Relaxed surfaces of Y5O4 (P63/mmc)

Miller indices refer to the conventional cell with roughly a = 3.7 Å, c = 30.7 Å. A slab's termination, or an adsorbate's site, needn't be the most stable one. Unless it was free, the lattice is the bulk crystal's, which may come from another functional.

A (0001) slab (8 O and 10 Y atoms), relaxed in r2SCAN:
18
Lattice="3.7341 0 0 -1.867 3.2338 0 0 0 42.6766" pbc="T T F"
Y 0 2.156 7.713
O 1.867 1.078 8.171
O 0 2.156 9.994
Y 1.867 1.078 10.572
Y 0 2.156 13.657
Y 1.867 1.078 16.754
O 0 2.156 17.294
O 1.867 1.078 19.1
Y 0 2.156 19.658
Y 1.867 1.078 23.018
O 0 2.156 23.576
O 1.867 1.078 25.383
Y 0 2.156 25.923
Y 1.867 1.078 29.02
Y 0 2.156 32.105
O 1.867 1.078 32.682
O 0 2.156 34.506
Y 1.867 1.078 34.964

A (0001) slab with Y4O4 beyond the crystal's formula (12 O and 14 Y atoms), relaxed in r2SCAN:
26
Lattice="3.7341 0 0 -1.867 3.2338 0 0 0 55.2044" pbc="T T F"
Y 1.867 1.078 7.697
O 0 2.156 8.19
O 1.867 1.078 9.969
Y 0 2.156 10.551
Y 1.867 1.078 13.927
O 0 2.156 14.464
O 1.867 1.078 16.273
Y 0 2.156 16.83
Y 1.867 1.078 19.921
Y 0 2.156 23.017
O 1.867 1.078 23.557
O 0 2.156 25.364
Y 1.867 1.078 25.922
Y 0 2.156 29.283
O 1.867 1.078 29.841
O 0 2.156 31.648
Y 1.867 1.078 32.187
Y 0 2.156 35.283
Y 1.867 1.078 38.374
O 0 2.156 38.931
O 1.867 1.078 40.74
Y 0 2.156 41.278
Y 1.867 1.078 44.653
O 0 2.156 45.235
O 1.867 1.078 47.014
Y 0 2.156 47.507

A (0001) slab with Y3O2 beyond the crystal's formula (22 O and 28 Y atoms), relaxed in r2SCAN:
50
Lattice="3.7341 0 0 0 6.4676 0 0 0 55.2044" pbc="T T F"
Y 0 2.227 7.724
Y 1.867 5.384 7.755
O 0 4.337 8.218
O 0 2.15 9.939
O 1.867 5.408 9.996
Y 0 4.318 10.542
Y 1.867 1.082 10.591
Y 0 2.153 13.913
Y 1.867 5.395 13.911
O 1.867 1.08 14.479
O 0 4.312 14.465
O 0 2.158 16.282
O 1.867 5.39 16.277
Y 1.867 1.079 16.82
Y 0 4.313 16.816
Y 0 2.159 19.917
Y 1.867 5.392 19.917
Y 1.867 1.079 23.017
Y 0 4.313 23.017
O 0 2.157 23.556
O 1.867 5.391 23.556
O 1.867 1.079 25.363
O 0 4.313 25.364
Y 0 2.157 25.922
Y 1.867 5.39 25.922
Y 1.867 1.077 29.283
Y 0 4.311 29.283
O 0 2.155 29.841
O 1.867 5.389 29.841
O 1.867 1.077 31.648
O 0 4.311 31.648
Y 0 2.155 32.188
Y 1.867 5.389 32.188
Y 1.867 1.076 35.287
Y 0 4.309 35.287
Y 0 2.154 38.389
Y 1.867 5.389 38.385
O 1.867 1.077 38.928
O 0 4.31 38.922
O 0 2.156 40.739
O 1.867 5.388 40.726
Y 1.867 1.073 41.294
Y 0 4.314 41.292
Y 1.867 5.385 44.613
Y 0 2.15 44.663
O 1.867 1.06 45.208
O 0 4.318 45.265
O 0 2.131 46.986
Y 1.867 1.084 47.449
Y 0 4.24 47.48

A (0001) slab with Y10O2 beyond the crystal's formula (18 O and 30 Y atoms), relaxed in r2SCAN:
48
Lattice="3.7341 0 0 0 6.4676 0 0 0 58.0444" pbc="T T F"
O 1.867 5.417 7.379
Y 0 4.393 7.781
Y 1.867 1.026 7.902
Y 0 2.137 10.607
Y 1.867 5.371 10.704
Y 1.867 1.056 13.525
Y 0 4.294 13.585
Y 0 2.13 16.744
Y 1.867 5.371 16.744
O 1.867 1.056 17.305
O 0 4.288 17.296
O 0 2.134 19.095
O 1.867 5.367 19.093
Y 1.867 1.056 19.649
Y 0 4.289 19.647
Y 0 2.134 23.013
Y 1.867 5.367 23.012
O 1.867 1.055 23.578
O 0 4.289 23.578
O 0 2.133 25.385
O 1.867 5.367 25.385
Y 1.867 1.056 25.917
Y 0 4.289 25.918
Y 0 2.134 29.022
Y 1.867 5.368 29.022
Y 1.867 1.056 32.127
Y 0 4.289 32.127
O 0 2.133 32.659
O 1.867 5.367 32.659
O 1.867 1.055 34.467
O 0 4.289 34.466
Y 0 2.134 35.032
Y 1.867 5.367 35.032
Y 1.867 1.056 38.395
Y 0 4.289 38.397
O 0 2.134 38.949
O 1.867 5.367 38.951
O 1.867 1.056 40.739
O 0 4.288 40.748
Y 0 2.13 41.301
Y 1.867 5.371 41.3
Y 1.867 1.056 44.519
Y 0 4.294 44.46
Y 1.867 5.371 47.34
Y 0 2.137 47.437
Y 1.867 1.026 50.142
Y 0 4.393 50.263
O 1.867 5.417 50.666

A (0001) slab with Y5 beyond the crystal's formula (20 O and 30 Y atoms), relaxed in r2SCAN:
50
Lattice="3.7341 0 0 0 6.4676 0 0 0 58.0444" pbc="T T F"
Y 1.867 0.975 7.755
Y 0 4.274 7.885
O 1.867 5.344 8.072
O 0 4.281 10.097
Y 0 2.135 10.599
Y 1.867 5.358 10.561
Y 1.867 1.084 13.511
Y 0 4.328 13.634
Y 0 2.159 16.741
Y 1.867 5.405 16.749
O 1.867 1.09 17.307
O 0 4.319 17.288
O 0 2.167 19.094
O 1.867 5.397 19.096
Y 0 4.32 19.649
Y 1.867 1.089 19.651
Y 0 2.166 23.014
Y 1.867 5.4 23.013
O 1.867 1.088 23.577
O 0 4.322 23.578
O 0 2.166 25.385
O 1.867 5.4 25.385
Y 1.867 1.088 25.919
Y 0 4.322 25.919
Y 0 2.167 29.022
Y 1.867 5.401 29.022
Y 1.867 1.088 32.126
Y 0 4.322 32.126
O 0 2.166 32.659
O 1.867 5.4 32.659
O 1.867 1.088 34.467
O 0 4.322 34.467
Y 0 2.166 35.031
Y 1.867 5.4 35.031
Y 1.867 1.089 38.393
Y 0 4.32 38.395
O 1.867 5.397 38.948
O 0 2.167 38.95
O 1.867 1.09 40.737
O 0 4.319 40.757
Y 0 2.159 41.303
Y 1.867 5.405 41.295
Y 0 4.328 44.41
Y 1.867 1.084 44.533
Y 0 2.135 47.445
Y 1.867 5.358 47.483
O 0 4.281 47.947
O 1.867 5.344 49.972
Y 0 4.274 50.159
Y 1.867 0.975 50.289

A (0001) slab with Y5O2 beyond the crystal's formula (10 O and 15 Y atoms), relaxed in r2SCAN:
25
Lattice="3.7341 0 0 -1.867 3.2338 0 0 0 58.0444" pbc="T T F"
O 0 2.156 7.176
Y 1.867 1.078 7.62
Y 0 2.156 10.651
Y 1.867 1.078 13.597
Y 0 2.156 16.739
O 1.867 1.078 17.289
O 0 2.156 19.089
Y 1.867 1.078 19.643
Y 0 2.156 23.008
O 1.867 1.078 23.572
O 0 2.156 25.379
Y 1.867 1.078 25.915
Y 0 2.156 29.022
Y 1.867 1.078 32.129
O 0 2.156 32.665
O 1.867 1.078 34.473
Y 0 2.156 35.036
Y 1.867 1.078 38.401
O 0 2.156 38.956
O 1.867 1.078 40.755
Y 0 2.156 41.306
Y 1.867 1.078 44.448
Y 0 2.156 47.393
Y 1.867 1.078 50.424
O 0 2.156 50.869

A (0001) slab with Y5O2 beyond the crystal's formula (22 O and 30 Y atoms), relaxed in r2SCAN:
52
Lattice="3.7341 0 0 0 6.4676 0 0 0 58.0444" pbc="T T F"
Y 0 4.177 7.692
O 1.867 5.375 7.656
Y 1.867 1.08 7.793
O 0 1.943 8.352
O 0 4.399 9.888
Y 0 2.233 10.63
Y 1.867 5.332 10.648
Y 1.867 1.075 13.503
Y 0 4.341 13.741
Y 0 2.157 16.748
Y 1.867 5.415 16.765
O 1.867 1.095 17.321
O 0 4.32 17.283
O 0 2.172 19.102
O 1.867 5.399 19.106
Y 1.867 1.093 19.661
Y 0 4.322 19.657
Y 0 2.169 23.016
Y 1.867 5.402 23.015
O 1.867 1.09 23.576
O 0 4.324 23.577
O 0 2.168 25.384
O 1.867 5.402 25.384
Y 1.867 1.09 25.92
Y 0 4.324 25.92
Y 0 2.169 29.022
Y 1.867 5.403 29.022
Y 1.867 1.09 32.125
Y 0 4.324 32.125
O 0 2.168 32.66
O 1.867 5.402 32.661
O 1.867 1.09 34.468
O 0 4.324 34.467
Y 0 2.169 35.028
Y 1.867 5.402 35.03
Y 1.867 1.093 38.383
Y 0 4.322 38.387
O 0 2.172 38.942
O 1.867 5.399 38.938
O 1.867 1.095 40.723
O 0 4.32 40.762
Y 0 2.157 41.297
Y 1.867 5.415 41.28
Y 0 4.341 44.303
Y 1.867 1.075 44.541
Y 0 2.233 47.414
Y 1.867 5.332 47.396
O 0 4.399 48.156
O 0 1.943 49.693
Y 1.867 1.08 50.252
Y 0 4.177 50.352
O 1.867 5.375 50.388

A (0001) slab with Y5O2 beyond the crystal's formula (22 O and 30 Y atoms), relaxed in r2SCAN:
52
Lattice="3.7341 0 0 0 6.4676 0 0 0 58.0444" pbc="T T F"
Y 1.867 1.02 7.758
Y 0 4.338 7.78
O 1.867 5.373 8.229
O 1.867 1.089 9.985
O 0 4.309 10.047
Y 0 2.163 10.605
Y 1.867 5.394 10.564
Y 1.867 1.089 13.662
Y 0 4.304 13.652
Y 0 2.159 16.756
Y 1.867 5.392 16.754
O 1.867 1.08 17.293
O 0 4.315 17.294
O 0 2.159 19.102
O 1.867 5.392 19.1
Y 1.867 1.08 19.659
Y 0 4.315 19.66
Y 0 2.156 23.019
Y 1.867 5.39 23.019
O 1.867 1.078 23.577
O 0 4.312 23.577
O 0 2.156 25.384
O 1.867 5.39 25.384
Y 1.867 1.078 25.924
Y 0 4.312 25.924
Y 0 2.156 29.022
Y 1.867 5.39 29.022
Y 1.867 1.078 32.121
Y 0 4.312 32.12
O 0 2.156 32.661
O 1.867 5.39 32.661
O 1.867 1.078 34.468
O 0 4.312 34.468
Y 0 2.156 35.025
Y 1.867 5.39 35.026
Y 1.867 1.08 38.385
Y 0 4.315 38.385
O 0 2.159 38.943
O 1.867 5.392 38.944
O 1.867 1.08 40.752
O 0 4.315 40.751
Y 0 2.159 41.289
Y 1.867 5.392 41.291
Y 1.867 1.089 44.383
Y 0 4.304 44.393
Y 0 2.163 47.439
Y 1.867 5.394 47.48
O 0 4.309 47.998
O 1.867 1.089 48.059
O 1.867 5.373 49.815
Y 1.867 1.02 50.286
Y 0 4.338 50.265
